Relaxed point defects in PdSi64 (P-43m)

Each is one defect in a periodic cell, named by the atoms that it adds and removes. Nearby atoms may have rearranged, and its site needn't be the most stable one. Unless it was free, the lattice is the bulk crystal's, which may come from another functional.

One interstitial Cd atom (CdPdSi64, charge +2), loosely relaxed in r2SCAN:
66
Lattice="10.9106 0 0 0 10.9106 0 0 0 10.9106" pbc="T T T"
Si 5.423 2.715 0.016
Si 2.741 5.462 0.014
Si 0.008 8.143 0.028
Si 5.38 8.13 0.033
Si 2.757 10.888 0.031
Si 8.174 5.497 0.063
Si 0.27 2.999 0.319
Si 6.789 1.33 1.383
Si 4.101 4.112 1.38
Si 1.394 6.827 1.395
Si 6.777 6.835 1.408
Si 4.084 9.526 1.418
Si 9.557 9.533 1.364
Si 1.438 1.341 1.529
Si 9.569 4.263 1.58
Si 8.185 8.179 2.737
Si 8.179 2.732 2.798
Si 2.789 2.757 2.777
Si 5.446 5.459 2.766
Si 2.724 8.182 2.776
Si 5.46 10.874 2.769
Si 10.889 10.894 2.772
Si 0.087 5.556 2.868
Si 9.538 1.345 4.13
Si 4.105 1.353 4.095
Si 1.39 4.081 4.146
Si 6.781 4.09 4.13
Si 4.078 6.81 4.133
Si 9.522 6.839 4.137
Si 1.33 9.522 4.125
Si 6.832 9.529 4.119
Si 2.743 10.887 5.423
Si 0.006 2.707 5.464
Si 5.408 2.721 5.459
Si 2.734 5.444 5.507
Si 8.182 5.433 5.469
Si 5.463 8.165 5.468
Si 10.891 8.155 5.483
Si 8.173 10.899 5.485
Si 6.725 1.331 6.778
Si 1.424 1.371 6.776
Si 9.568 4.085 6.819
Si 1.335 6.796 6.842
Si 6.823 6.802 6.826
Si 4.08 9.531 6.803
Si 9.515 9.499 6.839
Si 4.085 4.08 6.86
Si 8.084 2.73 8.041
Si 0.208 10.741 8.026
Si 2.727 2.711 8.214
Si 10.894 5.44 8.216
Si 5.443 5.47 8.186
Si 2.754 8.137 8.157
Si 8.163 8.143 8.219
Si 5.414 10.879 8.189
Si 9.193 0.808 8.968
Si 6.689 9.428 9.54
Si 4.081 1.341 9.563
Si 1.4 4.133 9.556
Si 6.78 4.109 9.561
Si 4.073 6.794 9.561
Si 9.543 6.805 9.578
Si 1.438 9.448 9.601
Pd 0.259 0.758 10.312
Cd 8.717 2.528 10.745
Si 8.067 10.716 10.869

One interstitial Cd atom (CdPdSi64), loosely relaxed in r2SCAN:
66
Lattice="10.9106 0 0 0 10.9106 0 0 0 10.9106" pbc="T T T"
Pd 0.503 0.28 0.279
Cd 2.787 1.314 1.175
Si 6.805 1.365 1.34
Si 9.522 4.101 1.304
Si 1.352 6.832 1.338
Si 6.895 6.829 1.346
Si 4.157 9.463 1.316
Si 9.539 9.55 1.333
Si 4.165 4.183 1.364
Si 0.608 2.261 2.257
Si 8.2 2.708 2.686
Si 5.541 5.502 2.719
Si 10.888 5.469 2.676
Si 2.738 8.178 2.692
Si 8.203 8.203 2.722
Si 0.003 10.895 2.744
Si 5.441 10.908 2.695
Si 2.921 3.013 2.999
Si 9.522 1.325 4.078
Si 6.863 4.09 4.073
Si 4.1 6.82 4.067
Si 9.564 6.834 4.074
Si 6.792 9.545 4.069
Si 1.392 9.553 4.066
Si 4.165 1.38 4.159
Si 1.286 4.184 4.16
Si 2.733 0.009 5.447
Si 10.888 2.701 5.444
Si 8.21 5.457 5.438
Si 0.038 8.175 5.424
Si 5.443 8.182 5.432
Si 8.157 10.884 5.413
Si 5.54 2.734 5.482
Si 2.747 5.484 5.459
Si 9.516 9.517 6.743
Si 1.352 1.362 6.807
Si 6.9 1.365 6.808
Si 4.097 4.087 6.795
Si 9.564 4.092 6.814
Si 1.381 6.82 6.803
Si 6.807 6.81 6.787
Si 4.097 9.564 6.808
Si 8.188 8.16 8.139
Si 5.535 10.906 8.108
Si 10.845 10.896 8.092
Si 2.738 2.712 8.157
Si 8.208 2.739 8.186
Si 0.036 5.441 8.156
Si 5.439 5.455 8.156
Si 2.732 8.172 8.15
Si 4.167 1.334 9.431
Si 1.207 9.434 9.41
Si 9.546 1.348 9.536
Si 1.392 4.083 9.537
Si 6.795 4.096 9.519
Si 4.098 6.832 9.543
Si 9.517 6.766 9.497
Si 6.829 9.528 9.51
Si 3.039 10.444 10.423
Si 5.446 2.724 10.881
Si 0.006 2.76 10.886
Si 8.156 5.438 10.864
Si 2.735 5.47 10.899
Si 5.529 8.135 10.893
Si 10.843 8.118 10.874
Si 8.157 10.899 10.881

One interstitial Cd atom (CdPdSi64, charge +1, atomic moments summing to 0.3 μB), relaxed in r2SCAN:
66
Lattice="10.9106 0 0 0 10.9106 0 0 0 10.9106" pbc="T T T"
Si 5.434 2.705 0.011
Si 2.752 5.468 0.008
Si 0.005 8.145 0.027
Si 5.386 8.13 0.035
Si 2.749 10.89 0.034
Si 8.169 5.479 0.053
Si 0.323 3.031 0.348
Si 6.798 1.322 1.38
Si 4.094 4.096 1.373
Si 1.395 6.824 1.389
Si 6.78 6.825 1.406
Si 4.076 9.522 1.417
Si 9.546 9.532 1.362
Si 1.445 1.342 1.531
Si 9.565 4.261 1.58
Si 8.182 8.172 2.737
Si 2.79 2.743 2.787
Si 8.175 2.72 2.785
Si 5.441 5.448 2.759
Si 2.718 8.178 2.773
Si 5.454 10.868 2.763
Si 10.89 10.889 2.766
Si 0.094 5.549 2.86
Si 4.11 1.348 4.105
Si 9.538 1.345 4.127
Si 1.392 4.08 4.144
Si 6.785 4.085 4.124
Si 4.079 6.808 4.131
Si 9.531 6.838 4.134
Si 1.329 9.523 4.127
Si 6.826 9.528 4.118
Si 2.741 10.891 5.428
Si 0.006 2.708 5.464
Si 5.411 2.72 5.46
Si 2.727 5.446 5.505
Si 8.181 5.434 5.462
Si 5.462 8.167 5.473
Si 10.89 8.16 5.49
Si 8.17 10.898 5.483
Si 6.728 1.334 6.781
Si 1.421 1.373 6.779
Si 9.558 4.082 6.818
Si 1.335 6.802 6.849
Si 6.819 6.798 6.826
Si 4.075 9.534 6.812
Si 9.51 9.503 6.844
Si 4.078 4.081 6.855
Si 8.081 2.728 8.044
Si 0.2 10.75 8.029
Si 2.721 2.713 8.213
Si 10.892 5.437 8.213
Si 5.441 5.46 8.18
Si 2.749 8.145 8.171
Si 8.159 8.142 8.219
Si 5.414 10.883 8.196
Si 9.175 0.808 8.964
Si 6.695 9.432 9.548
Si 4.069 1.345 9.569
Si 1.41 4.145 9.558
Si 6.787 4.101 9.556
Si 4.082 6.802 9.558
Si 9.538 6.802 9.581
Si 1.426 9.461 9.606
Pd 0.257 0.784 10.3
Cd 8.756 2.539 10.752
Si 8.065 10.73 10.871
